Relaxed structures from a DFT study of these cases:
- HfCl4 adsorbed on a full inhibitor layer of butanoic acid (bound by nPrCOOH → C4H7O2* + ½ H2; 6.3 per nm²) on bare Ru(0001)
- the reaction HfCl4 → HfCl3* + Cl* at a full inhibitor layer of butanoic acid (bound by nPrCOOH → C4H7O2* + ½ H2; 6.3 per nm²) on bare Ru(0001)
- the reaction [C4H7O2]* + HfCl4 → Cl* + [C4H7O2]HfCl3* at a full inhibitor layer of butanoic acid (bound by nPrCOOH → C4H7O2* + ½ H2; 6.3 per nm²) on bare Ru(0001)
- HfCl4 adsorbed on a full inhibitor layer of butanoic acid (bound by nPrCOOH → C4H7O2* + ½ H2; 6.3 per nm²), less one molecule per cell, on bare Ru(0001)
- the reaction HfCl4 → HfCl3* + Cl* at a full inhibitor layer of butanoic acid (bound by nPrCOOH → C4H7O2* + ½ H2; 6.3 per nm²), less one molecule per cell, on bare Ru(0001)
- the reaction [C4H7O2]* + HfCl4 → Cl* + [C4H7O2]HfCl3* at a full inhibitor layer of butanoic acid (bound by nPrCOOH → C4H7O2* + ½ H2; 6.3 per nm²), less one molecule per cell, on bare Ru(0001)

They can include metastable forms and reference structures, such as a clean host or a free molecule. Learned potentials proposed many of the starting structures, and made any amorphous part.

A slab (C36H63O18Ru100), relaxed in r2SCAN+rVV10 with the first 50 atoms held:
217
Lattice="13.485 0 0 -6.7425 11.6784 0 0 0 27.5" pbc="T T F"
Ru 0 1.557 6
Ru 2.697 1.557 6
Ru 5.394 1.557 6
Ru 8.091 1.557 6
Ru 10.788 1.557 6
Ru -1.349 3.893 6
Ru 1.348 3.893 6
Ru 4.045 3.893 6
Ru 6.742 3.893 6
Ru 9.439 3.893 6
Ru -2.697 6.229 6
Ru 0 6.229 6
Ru 2.697 6.229 6
Ru 5.394 6.229 6
Ru 8.091 6.229 6
Ru -4.046 8.564 6
Ru -1.349 8.564 6
Ru 1.348 8.564 6
Ru 4.045 8.564 6
Ru 6.742 8.564 6
Ru -5.394 10.9 6
Ru -2.697 10.9 6
Ru 0 10.9 6
Ru 2.697 10.9 6
Ru 5.394 10.9 6
Ru 1.348 0.779 8.126
Ru 4.045 0.779 8.126
Ru 6.742 0.779 8.126
Ru 9.439 0.779 8.126
Ru 12.136 0.779 8.126
Ru 0 3.114 8.126
Ru 2.697 3.114 8.126
Ru 5.394 3.114 8.126
Ru 8.091 3.114 8.126
Ru 10.788 3.114 8.126
Ru -1.349 5.45 8.126
Ru 1.348 5.45 8.126
Ru 4.045 5.45 8.126
Ru 6.742 5.45 8.126
Ru 9.439 5.45 8.126
Ru -2.697 7.786 8.126
Ru 0 7.786 8.126
Ru 2.697 7.786 8.126
Ru 5.394 7.786 8.126
Ru 8.091 7.786 8.126
Ru -4.046 10.121 8.126
Ru -1.349 10.121 8.126
Ru 1.348 10.121 8.126
Ru 4.045 10.121 8.126
Ru 6.742 10.121 8.126
Ru 0.002 1.552 10.242
Ru 2.698 1.557 10.249
Ru 8.083 1.556 10.248
Ru 1.345 3.891 10.247
Ru 9.439 3.899 10.246
Ru 4.042 8.564 10.246
Ru 5.401 1.548 10.261
Ru 10.788 1.557 10.252
Ru -1.346 3.887 10.254
Ru 4.048 3.891 10.256
Ru 6.738 3.89 10.26
Ru -2.697 6.228 10.256
Ru 0.006 6.23 10.257
Ru 2.696 6.234 10.254
Ru 5.397 6.225 10.263
Ru 8.093 6.225 10.263
Ru -4.049 8.567 10.253
Ru -1.342 8.566 10.261
Ru 1.345 8.566 10.27
Ru 6.748 8.565 10.262
Ru -5.4 10.897 10.265
Ru -2.701 10.904 10.254
Ru 0.008 10.901 10.271
Ru 2.693 10.899 10.255
Ru 5.397 10.895 10.256
Ru 1.341 0.772 12.308
Ru 4.035 0.798 12.27
Ru 6.768 0.795 12.331
Ru 9.483 0.77 12.266
Ru 12.082 0.788 12.269
Ru 0 3.101 12.307
Ru 2.697 3.088 12.256
Ru 5.361 3.109 12.317
Ru 8.109 3.1 12.286
Ru 10.79 3.072 12.267
Ru 1.347 5.422 12.296
Ru 4.048 5.412 12.294
Ru 9.478 5.437 12.306
Ru -1.362 5.453 12.287
Ru 6.771 5.464 12.312
Ru -2.698 7.787 12.264
Ru 0.002 7.802 12.317
Ru 2.723 7.784 12.302
Ru 5.364 7.808 12.295
Ru 8.095 7.769 12.302
Ru -4.031 10.114 12.298
Ru -1.387 10.148 12.307
Ru 1.352 10.113 12.335
Ru 6.727 10.146 12.322
Ru 4.039 10.166 12.274
O 8.227 2.889 14.332
O 1.198 0.638 14.376
O 7.067 0.964 14.411
O 0.161 3.245 14.372
O 5.188 3.234 14.419
O 1.31 5.176 14.354
O 4.087 5.188 14.357
O 9.735 5.368 14.399
O -1.513 5.502 14.359
O 6.907 5.652 14.384
O 8.019 7.606 14.361
O 2.921 7.762 14.366
O 5.16 7.899 14.366
O 0.05 8.004 14.386
O 1.215 9.929 14.419
O -3.864 10.049 14.373
O -1.638 10.325 14.399
O 6.691 10.446 14.412
C 7.81 1.85 14.919
C 0.745 4.215 14.938
C 7.429 6.657 14.947
C 4.037 7.856 14.944
C 4.636 4.229 14.967
C -2.624 5.462 14.959
C 0.601 8.979 14.979
C -2.771 10.282 14.959
C -6.215 11.422 14.97
H 3.16 0.929 15.966
H 4.897 0.845 16.14
H -0.55 1.843 16.091
H -1.886 7.661 16.146
H 3.161 10.031 16.09
H 8.939 0.703 16.234
H 4.904 10.03 16.153
C 8.34 1.617 16.309
H 10.123 2.803 16.31
H -3.611 7.54 16.341
C 0.809 4.174 16.442
C -2.582 5.663 16.446
C 4.023 8.099 16.425
C -2.843 10.635 16.416
C 4.556 4.279 16.471
C 7.355 6.722 16.45
H 6.626 8.717 16.52
C 0.516 8.968 16.488
C -6.375 11.617 16.455
C 3.958 0.483 16.57
H 11.794 0.598 16.552
H 2.104 5.855 16.608
C 4.014 9.617 16.634
H -0.077 11.017 16.644
H 1.531 3.389 16.708
H 8.674 3.695 16.679
H 6.659 4.017 16.73
C -2.665 7.162 16.729
H 8.338 8.617 16.688
H 1.325 0.291 16.844
C 12.79 0.998 16.768
H -0.152 3.81 16.812
H 3.631 3.763 16.758
H -1.649 5.261 16.842
H 4.412 5.324 16.755
H 8.174 6.11 16.848
H 0.418 6.236 16.781
H 6.435 6.222 16.757
H 1.328 8.327 16.844
H -0.4 8.447 16.761
H -3.779 10.253 16.829
C 9.181 2.748 16.869
H 10.07 5.147 16.92
H 3.136 7.644 16.866
H 4.904 7.659 16.89
H 6.868 10.673 16.942
H 7.507 1.37 16.972
C 7.412 8.136 17.004
H -2.011 10.177 16.951
H 5.722 2.587 17.075
C 1.178 5.504 17.067
H 1.58 10.727 17.07
C 5.739 3.669 17.203
C 0.579 10.32 17.171
C 3.82 0.887 18.032
H 3.695 1.965 18.144
C 3.962 9.993 18.105
C -0.595 1.442 18.221
C -2.525 7.446 18.216
H 3.854 11.072 18.238
H 0.403 1.834 18.437
C 9.442 2.568 18.356
H 2.951 0.407 18.492
H 12.169 2.228 18.453
C 7.277 8.165 18.518
H -2.728 8.492 18.454
H 4.701 0.593 18.609
H 9.942 1.618 18.562
C 1.31 5.419 18.579
H -1.517 7.209 18.569
H 3.115 9.514 18.604
H 4.87 9.682 18.626
C 0.224 10.234 18.649
C 5.722 4.035 18.68
H 10.069 3.367 18.76
H 5.818 5.116 18.817
H -3.224 6.835 18.793
H 6.321 7.744 18.843
H -0.812 9.921 18.802
H 12.708 0.609 18.906
H 8.503 2.567 18.916
H 2.1 4.719 18.868
H 7.337 9.185 18.908
H 0.382 5.071 19.041
H 1.553 6.391 19.015
H 8.067 7.582 18.997
H 0.358 11.199 19.146
H 6.539 3.56 19.225
H 4.786 3.73 19.155
H 0.857 9.507 19.166

A slab (C36H63O18Ru100), relaxed in r2SCAN+rVV10 with the first 50 atoms held:
217
Lattice="13.485 0 0 -6.7425 11.6784 0 0 0 27.5" pbc="T T F"
Ru 0 1.557 6
Ru 2.697 1.557 6
Ru 5.394 1.557 6
Ru 8.091 1.557 6
Ru 10.788 1.557 6
Ru -1.349 3.893 6
Ru 1.348 3.893 6
Ru 4.045 3.893 6
Ru 6.742 3.893 6
Ru 9.439 3.893 6
Ru -2.697 6.229 6
Ru 0 6.229 6
Ru 2.697 6.229 6
Ru 5.394 6.229 6
Ru 8.091 6.229 6
Ru -4.046 8.564 6
Ru -1.349 8.564 6
Ru 1.348 8.564 6
Ru 4.045 8.564 6
Ru 6.742 8.564 6
Ru -5.394 10.9 6
Ru -2.697 10.9 6
Ru 0 10.9 6
Ru 2.697 10.9 6
Ru 5.394 10.9 6
Ru 1.348 0.779 8.126
Ru 4.045 0.779 8.126
Ru 6.742 0.779 8.126
Ru 9.439 0.779 8.126
Ru 12.136 0.779 8.126
Ru 0 3.114 8.126
Ru 2.697 3.114 8.126
Ru 5.394 3.114 8.126
Ru 8.091 3.114 8.126
Ru 10.788 3.114 8.126
Ru -1.349 5.45 8.126
Ru 1.348 5.45 8.126
Ru 4.045 5.45 8.126
Ru 6.742 5.45 8.126
Ru 9.439 5.45 8.126
Ru -2.697 7.786 8.126
Ru 0 7.786 8.126
Ru 2.697 7.786 8.126
Ru 5.394 7.786 8.126
Ru 8.091 7.786 8.126
Ru -4.046 10.121 8.126
Ru -1.349 10.121 8.126
Ru 1.348 10.121 8.126
Ru 4.045 10.121 8.126
Ru 6.742 10.121 8.126
Ru 0.004 1.557 10.248
Ru 8.086 1.553 10.248
Ru 9.44 3.895 10.246
Ru 4.042 8.566 10.242
Ru 2.693 1.561 10.255
Ru 5.401 1.552 10.258
Ru 10.789 1.558 10.253
Ru -1.341 3.888 10.262
Ru 1.345 3.886 10.262
Ru 4.045 3.891 10.255
Ru 6.749 3.893 10.255
Ru -2.698 6.229 10.255
Ru 0.007 6.229 10.258
Ru 2.695 6.23 10.251
Ru 5.4 6.224 10.258
Ru 8.087 6.224 10.263
Ru -4.05 8.567 10.253
Ru -1.341 8.563 10.262
Ru 1.346 8.564 10.269
Ru 6.747 8.566 10.26
Ru -5.401 10.898 10.264
Ru -2.699 10.9 10.257
Ru 0.007 10.899 10.264
Ru 2.696 10.9 10.255
Ru 5.397 10.895 10.255
Ru 1.336 0.765 12.31
Ru 4.042 0.775 12.262
Ru 6.764 0.787 12.323
Ru 9.485 0.771 12.271
Ru 12.083 0.787 12.27
Ru -0.006 3.114 12.33
Ru 2.726 3.101 12.307
Ru 5.379 3.125 12.291
Ru 8.112 3.082 12.292
Ru 10.793 3.07 12.271
Ru 1.35 5.43 12.297
Ru 4.044 5.447 12.26
Ru 9.466 5.431 12.297
Ru -1.374 5.464 12.292
Ru 6.751 5.462 12.321
Ru -2.702 7.783 12.263
Ru 0.004 7.802 12.32
Ru 2.721 7.775 12.3
Ru 5.361 7.805 12.292
Ru 8.092 7.766 12.301
Ru -4.032 10.113 12.297
Ru -1.385 10.141 12.302
Ru 1.354 10.115 12.32
Ru 6.73 10.145 12.315
Ru 4.041 10.166 12.274
O 8.143 2.857 14.337
O 1.289 5.261 14.346
O 1.192 0.62 14.382
O 6.925 0.971 14.416
O 2.979 3.007 14.4
O 5.213 3.222 14.369
O 0.103 3.349 14.401
O 9.683 5.306 14.38
O -1.577 5.573 14.372
O 6.842 5.681 14.404
O 8.022 7.595 14.355
O 2.924 7.666 14.383
O 5.153 7.901 14.372
O 0.057 8.033 14.397
O 1.238 9.948 14.386
O -3.859 10.032 14.376
O -1.632 10.296 14.393
O 6.707 10.417 14.395
C 0.672 4.336 14.947
C 7.534 1.938 14.954
C 4.1 3.157 14.962
C -2.69 5.452 14.957
C 7.399 6.673 14.955
C 4.032 7.865 14.953
C 0.612 9.016 14.967
C -2.756 10.205 14.964
C -6.203 11.388 14.966
H 3.066 10.102 15.929
H 4.804 10.147 15.881
H 4.958 5.311 16.136
H 3.056 0.671 16.269
H 4.803 0.681 16.349
H -3.622 7.535 16.309
H -1.884 7.58 16.252
C 4.125 3.369 16.448
H 8.554 3.905 16.449
H 3.232 5.321 16.403
C 4.011 8.233 16.406
H 6.634 8.796 16.433
H -0.644 1.669 16.453
C 7.616 2.005 16.459
C 0.643 4.425 16.451
C -2.694 5.61 16.45
H 1.569 6.343 16.549
C 7.336 6.784 16.459
C 0.542 9.071 16.473
C 3.959 9.765 16.46
C -2.799 10.401 16.451
C -6.32 11.491 16.468
H 1.08 1.831 16.584
H -0.151 6.401 16.575
H 8.335 8.668 16.647
H -0.181 11.075 16.59
H 6.843 3.988 16.675
C 4.164 4.867 16.745
C 3.911 0.215 16.777
H 8.506 1.431 16.75
H -0.238 3.89 16.81
H 1.503 3.862 16.823
H 6.43 6.287 16.805
C -2.727 7.107 16.764
H -0.352 8.535 16.791
H -3.691 9.915 16.847
H 6.347 10.858 16.802
C 0.236 1.242 16.944
H 6.762 1.48 16.89
H 3.245 2.91 16.899
H 5.014 2.892 16.862
H 9.918 5.118 16.876
H -1.803 5.155 16.876
H 8.165 6.198 16.868
H 3.143 7.789 16.896
H 4.908 7.865 16.899
H 1.379 8.482 16.854
H -1.927 9.939 16.91
H 1.525 10.938 16.853
H -5.408 11.067 16.899
C 7.73 3.427 16.977
C 0.697 5.847 16.976
C 7.393 8.217 16.959
C 0.573 10.46 17.08
C 3.984 10.299 17.882
H 3.889 11.388 17.895
C 4.394 5.125 18.227
C 3.84 0.44 18.281
C -2.688 7.369 18.261
H 4.917 10.039 18.39
C 0.104 1.341 18.456
H 3.704 1.492 18.535
C 7.929 3.48 18.482
H 5.398 4.813 18.526
C 0.726 5.895 18.495
H 4.281 6.181 18.481
C 7.223 8.312 18.468
H -2.878 8.418 18.499
H 3.164 9.888 18.474
C 0.358 10.406 18.586
H -1.718 7.1 18.682
H -3.739 11.562 18.715
H 4.75 0.093 18.773
H 12.72 0.786 18.817
H -0.008 2.38 18.778
H 8.848 2.966 18.778
H 7.994 4.511 18.843
H 3.683 4.56 18.836
H -3.445 6.772 18.778
H 6.251 7.924 18.786
H 7.296 9.346 18.814
H -0.616 9.977 18.835
H -0.152 5.406 18.927
H 1.607 5.383 18.888
H 0.748 6.923 18.865
H 0.985 0.935 18.959
H 7.101 3 19.013
H 7.987 7.733 18.992
H 0.414 11.4 19.037
H 1.112 9.781 19.072

A slab (C36H63O18Ru100), relaxed in r2SCAN+rVV10 with the first 50 atoms held:
217
Lattice="13.485 0 0 -6.7425 11.6784 0 0 0 27.5" pbc="T T F"
Ru 0 1.557 6
Ru 2.697 1.557 6
Ru 5.394 1.557 6
Ru 8.091 1.557 6
Ru 10.788 1.557 6
Ru -1.349 3.893 6
Ru 1.348 3.893 6
Ru 4.045 3.893 6
Ru 6.742 3.893 6
Ru 9.439 3.893 6
Ru -2.697 6.229 6
Ru 0 6.229 6
Ru 2.697 6.229 6
Ru 5.394 6.229 6
Ru 8.091 6.229 6
Ru -4.046 8.564 6
Ru -1.349 8.564 6
Ru 1.348 8.564 6
Ru 4.045 8.564 6
Ru 6.742 8.564 6
Ru -5.394 10.9 6
Ru -2.697 10.9 6
Ru 0 10.9 6
Ru 2.697 10.9 6
Ru 5.394 10.9 6
Ru 1.348 0.779 8.126
Ru 4.045 0.779 8.126
Ru 6.742 0.779 8.126
Ru 9.439 0.779 8.126
Ru 12.136 0.779 8.126
Ru 0 3.114 8.126
Ru 2.697 3.114 8.126
Ru 5.394 3.114 8.126
Ru 8.091 3.114 8.126
Ru 10.788 3.114 8.126
Ru -1.349 5.45 8.126
Ru 1.348 5.45 8.126
Ru 4.045 5.45 8.126
Ru 6.742 5.45 8.126
Ru 9.439 5.45 8.126
Ru -2.697 7.786 8.126
Ru 0 7.786 8.126
Ru 2.697 7.786 8.126
Ru 5.394 7.786 8.126
Ru 8.091 7.786 8.126
Ru -4.046 10.121 8.126
Ru -1.349 10.121 8.126
Ru 1.348 10.121 8.126
Ru 4.045 10.121 8.126
Ru 6.742 10.121 8.126
Ru 0.003 1.553 10.241
Ru 8.085 1.555 10.247
Ru 9.439 3.896 10.247
Ru 4.041 8.567 10.244
Ru 2.695 1.561 10.254
Ru 5.401 1.55 10.259
Ru 10.788 1.557 10.251
Ru -1.344 3.889 10.256
Ru 1.348 3.887 10.261
Ru 4.046 3.89 10.255
Ru 6.749 3.892 10.254
Ru -2.698 6.229 10.254
Ru 0.008 6.228 10.259
Ru 2.692 6.23 10.253
Ru 5.4 6.227 10.255
Ru 8.087 6.225 10.261
Ru -4.049 8.567 10.252
Ru -1.34 8.565 10.263
Ru 1.346 8.565 10.273
Ru 6.747 8.568 10.262
Ru -5.401 10.896 10.264
Ru -2.698 10.9 10.259
Ru 0.008 10.897 10.271
Ru 2.693 10.898 10.258
Ru 5.397 10.892 10.257
Ru 1.34 0.769 12.301
Ru 4.045 0.776 12.263
Ru 6.767 0.79 12.325
Ru 9.484 0.77 12.267
Ru 12.082 0.785 12.267
Ru -0.007 3.108 12.306
Ru 2.733 3.102 12.308
Ru 5.386 3.121 12.293
Ru 8.113 3.093 12.292
Ru 10.793 3.072 12.266
Ru 1.346 5.425 12.307
Ru 4.045 5.447 12.256
Ru 9.467 5.436 12.298
Ru -1.375 5.461 12.29
Ru 6.752 5.463 12.313
Ru -2.701 7.785 12.261
Ru 0.003 7.798 12.317
Ru 2.722 7.77 12.304
Ru 5.361 7.808 12.293
Ru 8.091 7.769 12.299
Ru -4.033 10.112 12.298
Ru -1.384 10.142 12.312
Ru 1.356 10.109 12.339
Ru 4.038 10.164 12.277
Ru 6.729 10.151 12.325
O 8.209 2.864 14.346
O 1.212 0.654 14.363
O 7.016 0.956 14.405
O 3.005 3.069 14.404
O 0.085 3.291 14.356
O 5.239 3.257 14.37
O 1.248 5.218 14.37
O 9.68 5.343 14.382
O -1.573 5.545 14.367
O 6.847 5.672 14.384
O 2.934 7.609 14.384
O 8.011 7.599 14.35
O 5.158 7.896 14.377
O 0.05 7.995 14.383
O 1.244 9.902 14.427
O -3.869 10.053 14.374
O -1.641 10.313 14.408
O 6.689 10.472 14.415
C 7.737 1.85 14.933
C 0.663 4.255 14.936
C 7.399 6.665 14.94
C 4.121 3.308 14.95
C -2.688 5.459 14.956
C 4.043 7.79 14.961
C 0.617 8.956 14.981
C -2.773 10.256 14.968
C -6.22 11.456 14.962
H -0.723 1.838 15.986
H 3.235 0.874 16.142
H 3.166 9.967 16.111
H -1.859 7.568 16.209
H 4.908 9.959 16.167
H 4.972 0.712 16.314
H 8.832 0.779 16.334
H 3.711 4.795 16.346
C 0.319 0.016 16.436
H 11.697 0.51 16.4
C 8.155 1.641 16.363
C 4.098 3.767 16.386
C 0.665 4.205 16.439
H 6.174 4.218 16.445
C -2.671 5.609 16.45
C 7.339 6.744 16.443
C 4.026 8.029 16.442
C -2.841 10.529 16.444
H -3.583 7.551 16.462
C 0.541 8.927 16.489
H 9.829 2.951 16.553
H 1.883 5.942 16.632
H 8.31 8.649 16.595
H 6.591 8.735 16.55
C 4.015 0.355 16.71
C 12.643 0.993 16.668
H 1.385 3.427 16.713
C 4.02 9.548 16.652
H -0.098 10.952 16.7
H 1.233 0.465 16.831
H 8.288 3.731 16.811
H -0.304 3.821 16.764
H 8.161 6.135 16.836
H 6.424 6.247 16.767
C -2.65 7.096 16.797
H 1.359 8.287 16.832
H -0.369 8.396 16.76
H -3.793 10.158 16.83
H 7.288 1.31 16.939
H 3.344 3.191 16.926
H -1.78 5.125 16.851
H 9.936 5.132 16.881
H 0.192 6.235 16.867
H 3.139 7.573 16.883
H 4.906 7.59 16.908
C 8.849 2.817 17.02
C 7.413 8.162 16.981
H -2.03 10.004 16.95
H 6.88 10.753 16.955
C 5.438 3.745 17.096
C 0.99 5.527 17.103
H 1.582 10.704 17.064
H 5.763 2.71 17.221
C 0.595 10.268 17.192
C 12.611 1.469 18.114
C 3.975 9.922 18.124
C 3.89 0.646 18.199
H 11.802 2.183 18.283
C -2.441 7.311 18.288
H 3.849 10.999 18.258
H 3.953 1.713 18.417
H 0.065 1.962 18.38
H 4.985 5.45 18.366
C 8.99 2.609 18.521
C 5.372 4.43 18.455
C 7.38 8.2 18.501
H 2.933 0.284 18.587
C 1.174 5.398 18.607
H -1.437 7.002 18.593
H -2.574 8.356 18.573
H 3.142 9.428 18.63
H 4.894 9.626 18.635
H 9.53 1.684 18.744
C 0.288 10.144 18.678
H 4.682 0.147 18.762
H 12.471 0.635 18.808
H 2.01 4.733 18.843
H -0.732 9.791 18.85
H 6.358 4.489 18.921
H -3.154 6.719 18.869
H 8.22 7.647 18.927
H 6.464 7.748 18.892
H 7.433 9.224 18.881
H 8.008 2.535 18.997
H 9.53 3.431 18.997
H 4.71 3.895 19.142
H 0.282 4.985 19.085
H 1.381 6.366 19.071
H 0.958 9.429 19.162
H 0.402 11.102 19.19

A slab (C36Cl4H63HfO18Ru100), relaxed in r2SCAN+rVV10 with the first 50 atoms held:
222
Lattice="13.485 0 0 -6.7425 11.6784 0 0 0 30" pbc="T T F"
Ru 0 1.557 6
Ru 2.697 1.557 6
Ru 5.394 1.557 6
Ru 8.091 1.557 6
Ru 10.788 1.557 6
Ru -1.349 3.893 6
Ru 1.348 3.893 6
Ru 4.045 3.893 6
Ru 6.742 3.893 6
Ru 9.439 3.893 6
Ru -2.697 6.229 6
Ru 0 6.229 6
Ru 2.697 6.229 6
Ru 5.394 6.229 6
Ru 8.091 6.229 6
Ru -4.046 8.564 6
Ru -1.349 8.564 6
Ru 1.348 8.564 6
Ru 4.045 8.564 6
Ru 6.742 8.564 6
Ru -5.394 10.9 6
Ru -2.697 10.9 6
Ru 0 10.9 6
Ru 2.697 10.9 6
Ru 5.394 10.9 6
Ru 1.348 0.779 8.126
Ru 4.045 0.779 8.126
Ru 6.742 0.779 8.126
Ru 9.439 0.779 8.126
Ru 12.136 0.779 8.126
Ru 0 3.114 8.126
Ru 2.697 3.114 8.126
Ru 5.394 3.114 8.126
Ru 8.091 3.114 8.126
Ru 10.788 3.114 8.126
Ru -1.349 5.45 8.126
Ru 1.348 5.45 8.126
Ru 4.045 5.45 8.126
Ru 6.742 5.45 8.126
Ru 9.439 5.45 8.126
Ru -2.697 7.786 8.126
Ru 0 7.786 8.126
Ru 2.697 7.786 8.126
Ru 5.394 7.786 8.126
Ru 8.091 7.786 8.126
Ru -4.046 10.121 8.126
Ru -1.349 10.121 8.126
Ru 1.348 10.121 8.126
Ru 4.045 10.121 8.126
Ru 6.742 10.121 8.126
Ru 2.687 1.55 10.245
Ru 5.395 1.555 10.216
Ru 8.096 1.554 10.228
Ru 10.786 1.559 10.214
Ru 6.738 3.898 10.243
Ru 9.442 3.892 10.243
Ru 2.691 10.905 10.245
Ru 0.006 1.561 10.253
Ru -1.349 3.889 10.257
Ru 1.346 3.896 10.26
Ru 4.045 3.898 10.252
Ru -2.699 6.233 10.254
Ru 0.002 6.237 10.27
Ru 2.699 6.232 10.269
Ru 5.397 6.226 10.267
Ru 8.085 6.225 10.255
Ru -4.04 8.566 10.26
Ru -1.345 8.559 10.276
Ru 1.351 8.563 10.274
Ru 4.043 8.562 10.267
Ru 6.744 8.557 10.257
Ru -5.392 10.893 10.257
Ru -2.695 10.894 10.257
Ru 0.009 10.894 10.268
Ru 5.4 10.889 10.252
Ru 1.331 0.762 12.304
Ru 4.07 0.799 12.258
Ru 6.751 0.794 12.303
Ru 9.408 0.799 12.258
Ru 12.108 0.779 12.259
Ru 0.01 3.125 12.294
Ru 2.708 3.101 12.281
Ru 5.413 3.082 12.257
Ru 8.108 3.108 12.269
Ru 10.761 3.071 12.309
Ru 1.325 5.445 12.317
Ru 4.048 5.392 12.314
Ru 6.77 5.434 12.309
Ru 9.429 5.42 12.253
Ru -1.384 5.459 12.28
Ru -2.697 7.75 12.33
Ru 8.091 7.746 12.292
Ru 0.038 7.83 12.336
Ru 2.726 7.779 12.319
Ru 5.369 7.78 12.316
Ru -4.014 10.122 12.298
Ru -1.372 10.131 12.313
Ru 6.775 10.122 12.297
Ru 1.358 10.153 12.334
Ru 4.056 10.157 12.286
Cl 5.416 1.565 14.185
O 2.878 3.109 14.34
O 0.063 3.298 14.328
O -1.668 5.48 14.315
O 8.03 7.517 14.328
O 6.965 10.258 14.342
O 1.111 0.637 14.36
O 4.058 5.019 14.388
O 1.116 5.282 14.386
O 7.007 5.521 14.38
O 2.922 7.726 14.384
O 5.16 7.682 14.393
O 0.213 8.182 14.407
O -3.825 10.155 14.354
O -1.591 10.216 14.416
O -2.699 7.458 14.458
O 1.227 10.178 14.6
Cl 4.257 10.549 14.604
Cl 10.649 2.445 14.67
Hf 9.054 0.377 14.937
C 3.506 4.026 14.943
C 0.513 4.311 14.932
C 7.471 6.561 14.938
C -6.148 11.311 14.934
C -2.323 6.361 14.952
C 4.038 7.617 14.971
C -2.728 10.215 14.971
C 0.631 9.122 15.097
O 7.836 1.594 15.936
H 9.803 5.384 16.176
H 3.141 0.697 16.274
H 5.654 4.539 16.292
C -2.738 5.923 16.331
H -0.507 1.642 16.408
C 3.611 3.908 16.438
C 0.354 4.312 16.427
C 7.389 6.686 16.432
H 6.461 8.599 16.37
C -6.371 11.382 16.422
C 3.986 7.406 16.46
H 8.177 8.665 16.476
C -2.81 10.383 16.462
H 4.866 0.643 16.567
H -2.053 5.137 16.644
H 3.116 6.775 16.641
C 0.447 8.996 16.579
H 6.199 10.827 16.641
H 1.211 1.636 16.721
O 8.313 3.639 16.694
H -0.613 3.856 16.652
H 1.425 6.13 16.695
H -0.504 8.476 16.697
H 5.457 2.893 16.804
H 3.081 3.009 16.755
H 1.09 3.611 16.822
H 6.54 6.104 16.781
H -0.286 6.321 16.766
H 4.867 6.852 16.771
H 3.065 9.308 16.849
H -3.729 9.907 16.804
C 3.916 0.185 16.855
C 7.997 2.494 16.919
C 5.05 3.898 16.935
H 3.093 4.77 16.865
H 8.252 6.18 16.864
C 7.309 8.136 16.874
H 1.205 8.282 16.918
H -1.975 9.877 16.939
H -5.555 10.836 16.905
C 0.278 1.118 16.957
H -0.16 11.017 17.004
Cl 10.287 0.367 17.112
C 0.52 5.663 17.084
H -3.629 7.707 17.139
H 4.748 9.277 17.238
C 3.837 8.679 17.287
C -2.877 6.97 17.421
C 0.491 10.249 17.43
H 1.5 10.666 17.434
H -1.938 7.519 17.528
C 3.69 0.364 18.348
C 7.695 1.981 18.311
H 8.055 0.956 18.387
H 6.602 1.933 18.392
C 5.135 4.33 18.391
C 7.207 8.286 18.382
C -0.005 1.162 18.45
H 4.672 5.311 18.53
H 3.58 1.419 18.61
H 10.287 3.026 18.616
C 0.566 5.558 18.601
H 12.528 0.679 18.677
H 6.168 4.4 18.727
H 9.328 5.765 18.701
C 3.494 8.375 18.737
H 7.004 9.321 18.669
H -3.957 11.524 18.675
H -0.067 2.193 18.809
C -3.218 6.32 18.756
H 6.4 7.67 18.786
H 2.566 7.8 18.81
H 1.469 5.035 18.931
H 8.127 7.974 18.88
H -0.929 9.528 18.917
C 0.084 9.938 18.866
H -2.216 11.641 18.923
H 0.775 0.659 19.026
H -0.29 4.996 18.983
H -2.443 5.607 19.045
H 4.613 3.63 19.05
H 0.554 6.541 19.077
H 8.015 3.888 19.245
H 4.276 7.786 19.22
H 0.758 9.203 19.31
H 3.37 9.298 19.307
C 8.282 2.844 19.424
C 9.797 2.736 19.548
H 0.113 10.833 19.49
H -3.304 7.061 19.554
H 10.104 1.712 19.771
H 10.164 3.385 20.345
H 7.812 2.557 20.37
